Relaxed crystal structures

Hg2CdTeS2 (Cc), relaxed in r2SCAN+rVV10:
{"group": "Cc", "cell": {"a": 7.457, "b": 12.926, "c": 7.442, "beta": 109.4}, "sites": [["Te", "4a", 0, 0.0846, 0], ["S", "4a", -0.0033, 0.4182, -0.0049], ["S", "4a", -0.0028, 0.7414, -0.007], ["Cd", "4a", 0.4005, 0.0807, 0.1339], ["Hg", "4a", 0.3599, 0.3992, 0.1045], ["Hg", "4a", 0.3621, 0.7622, 0.1232]]}

CaCdTe2 (R-3m), relaxed in r2SCAN+rVV10:
{"group": "R-3m", "cell": {"a": 4.4, "c": 21.447}, "sites": [["Ca", "3a", 0, 0, 0], ["Cd", "3b", 0, 0, 0.5], ["Te", "6c", 0, 0, 0.2452]]}

CdTe (Fm-3m), relaxed in r2SCAN+rVV10:
{"group": "Fm-3m", "cell": {"a": 6.05}, "sites": [["Cd", "4a", 0, 0, 0], ["Te", "4b", 0.5, 0.5, 0.5]]}

Hg5CdTe2S4 (C2), relaxed in r2SCAN+rVV10:
{"group": "C2", "cell": {"a": 13.594, "b": 6.115, "c": 8.567, "beta": 108.48}, "sites": [["Cd", "2a", 0, 0, 0], ["Hg", "4c", 0.3264, -0.0448, 0.1588], ["Hg", "4c", 0.1475, 0.5313, 0.31], ["Hg", "2b", 0, 0.0435, 0.5], ["S", "4c", 0.1575, -0.2522, 0.062], ["S", "4c", -0.0018, 0.2518, 0.2374], ["Te", "4c", 0.3284, 0.2619, 0.4031]]}

Hg2CdTeSeS (Cc), relaxed in r2SCAN+rVV10:
{"group": "Cc", "cell": {"a": 7.56, "b": 13.099, "c": 7.549, "beta": 109.33}, "sites": [["Te", "4a", 0, 0.0869, 0], ["S", "4a", -0.0035, 0.4209, -0.002], ["Se", "4a", -0.0061, 0.743, -0.0038], ["Cd", "4a", 0.3955, 0.0769, 0.1417], ["Hg", "4a", 0.3563, 0.4086, 0.1075], ["Hg", "4a", 0.3659, 0.7647, 0.1192]]}

Hg2CdTeSeS (Cc), relaxed in r2SCAN:
{"group": "Cc", "cell": {"a": 7.603, "b": 13.165, "c": 7.591, "beta": 109.35}, "sites": [["Te", "4a", 0, 0.0862, 0], ["S", "4a", -0.0039, 0.4205, -0.0025], ["Se", "4a", -0.0048, 0.7433, -0.0024], ["Cd", "4a", 0.3955, 0.0769, 0.1406], ["Hg", "4a", 0.3557, 0.4085, 0.1082], ["Hg", "4a", 0.368, 0.7636, 0.121]]}

Cd2TeS (R3m), relaxed in r2SCAN+rVV10:
{"group": "R3m", "cell": {"a": 4.37, "c": 21.481}, "sites": [["Cd", "3a", 0, 0, 0], ["S", "3a", 0, 0, 0.1175], ["Cd", "3a", 0, 0, 0.4826], ["Te", "3a", 0, 0, 0.6139]]}

Cd2TeS (P3m1), relaxed in r2SCAN+rVV10:
{"group": "P3m1", "cell": {"a": 4.367, "c": 7.167}, "sites": [["Cd", "1b", "1/3", "2/3", 0], ["S", "1b", "1/3", "2/3", 0.3526], ["Cd", "1c", "2/3", "1/3", 0.4469], ["Te", "1c", "2/3", "1/3", 0.8411]]}

Cd3TeS2 (P3m1), relaxed in r2SCAN+rVV10:
{"group": "P3m1", "cell": {"a": 4.288, "c": 10.541}, "sites": [["Cd", "1a", 0, 0, 0], ["S", "1a", 0, 0, 0.239], ["Cd", "1b", "1/3", "2/3", 0.3077], ["S", "1b", "1/3", "2/3", 0.5487], ["Cd", "1c", "2/3", "1/3", 0.619], ["Te", "1c", "2/3", "1/3", 0.886]]}

Cd3TeSeS (P3m1), relaxed in r2SCAN+rVV10:
{"group": "P3m1", "cell": {"a": 4.35, "c": 10.678}, "sites": [["Cd", "1a", 0, 0, 0], ["S", "1a", 0, 0, 0.2363], ["Cd", "1b", "1/3", "2/3", 0.3002], ["Se", "1b", "1/3", "2/3", 0.5482], ["Cd", "1c", "2/3", "1/3", 0.6288], ["Te", "1c", "2/3", "1/3", 0.8922]]}

Cd3TeSeS (P63mc), relaxed in r2SCAN+rVV10:
{"group": "P6_3mc", "cell": {"a": 4.352, "c": 21.352}, "sites": [["Cd", "2b", "1/3", "2/3", 0], ["S", "2b", "1/3", "2/3", 0.1184], ["Cd", "2b", "1/3", "2/3", 0.6499], ["Se", "2b", "1/3", "2/3", 0.7741], ["Cd", "2b", "1/3", "2/3", 0.314], ["Te", "2b", "1/3", "2/3", 0.4461]]}
